Relaxed structures from a DFT study of a free-standing (111) film of 3 cation layers cut from cubic P-43m ZrO2; bare

They can include metastable forms, forms that only their symmetry keeps from distorting, and reference structures, such as a clean host or a free molecule. Many lattices were held, and may come from another functional. Learned potentials proposed many of the starting structures, and made any amorphous part.

A film (24 O and 12 Zr atoms), relaxed in r2SCAN+rVV10:
36
Lattice="7.2178 0 0 3.6089 6.2508 0 0 0 21.6" pbc="T T F"
O 5.549 1.191 7.001
O 3.747 4.311 7.009
O 1.716 0.995 7.202
O 7.13 4.127 7.204
Zr 7.19 2.087 7.836
Zr 5.388 5.215 7.834
Zr 3.679 2.084 7.941
Zr 9.087 5.205 7.944
O 3.804 0.104 8.533
O 1.993 3.223 8.525
O 5.286 3.082 8.75
O 10.691 6.216 8.749
O 7.341 2.183 9.945
O 5.534 5.307 9.938
O 3.474 2.002 10.159
O 8.887 5.12 10.157
Zr 0.021 0.005 10.834
Zr 5.434 3.131 10.836
Zr 9.003 3.106 10.767
Zr 7.197 6.233 10.769
O 5.548 1.111 11.443
O 3.746 4.241 11.448
O 1.657 0.977 11.659
O 7.063 4.113 11.663
O 3.706 0.092 12.857
O 1.899 3.21 12.85
O 5.224 3.004 13.074
O 10.64 6.136 13.075
Zr 5.378 0.982 13.661
Zr 3.567 4.106 13.663
Zr 1.811 1.062 13.767
Zr 7.222 4.187 13.767
O 7.295 2.135 14.401
O 5.491 5.258 14.4
O 3.408 2.035 14.599
O 8.83 5.151 14.595

A film (24 O and 12 Zr atoms), relaxed in r2SCAN+rVV10 with its symmetry held:
36
Lattice="7.2178 0 0 3.6089 6.2508 0 0 0 21.5" pbc="T T F"
O 1.656 0.956 6.985
O 5.562 0.956 6.985
O 3.609 4.338 6.985
O 7.218 4.167 7.149
Zr 7.218 2.041 7.785
Zr 5.377 5.23 7.785
Zr 9.059 5.23 7.785
Zr 3.609 2.084 7.883
O 3.609 0.143 8.497
O 1.928 3.054 8.497
O 5.289 3.054 8.497
O 0 0 8.707
O 7.218 2.251 9.91
O 5.558 5.126 9.91
O 8.878 5.126 9.91
O 3.609 2.084 10.127
Zr 5.434 3.137 10.694
Zr 9.001 3.137 10.694
Zr 7.218 6.227 10.694
Zr 0 0 10.763
O 1.692 0.977 11.409
O 5.526 0.977 11.409
O 3.609 4.298 11.409
O 7.218 4.167 11.598
O 3.609 0.173 12.807
O 1.954 3.039 12.807
O 5.263 3.039 12.807
O 0 0 13.057
Zr 1.836 1.06 13.587
Zr 5.382 1.06 13.587
Zr 3.609 4.131 13.587
Zr 7.218 4.167 13.683
O 7.218 2.2 14.349
O 5.514 5.151 14.349
O 8.921 5.151 14.349
O 3.609 2.084 14.515

A film (24 O and 12 Zr atoms), relaxed in r2SCAN+rVV10:
36
Lattice="7.2178 0 0 3.6089 6.2508 0 0 0 21.6" pbc="T T F"
O 5.559 1.178 7.009
O 3.753 4.307 7.005
O 1.722 0.997 7.202
O 7.135 4.119 7.202
Zr 7.2 2.084 7.837
Zr 5.394 5.209 7.838
Zr 3.679 2.083 7.942
Zr 9.095 5.21 7.94
O 3.802 0.098 8.526
O 2.001 3.226 8.53
O 5.287 3.084 8.75
O 10.705 6.205 8.75
O 7.345 2.176 9.941
O 5.542 5.302 9.944
O 3.479 1.995 10.156
O 8.892 5.124 10.157
Zr 0.025 0.006 10.836
Zr 5.438 3.131 10.836
Zr 9.006 3.106 10.768
Zr 7.202 6.231 10.768
O 5.554 1.114 11.449
O 3.747 4.237 11.445
O 1.66 0.978 11.661
O 7.076 4.099 11.66
O 3.712 0.078 12.853
O 1.908 3.206 12.855
O 5.229 3.01 13.076
O 10.644 6.133 13.075
Zr 5.374 0.988 13.662
Zr 3.568 4.114 13.662
Zr 1.815 1.055 13.767
Zr 7.228 4.182 13.767
O 7.3 2.131 14.401
O 5.497 5.258 14.403
O 3.427 2.012 14.594
O 8.839 5.142 14.595
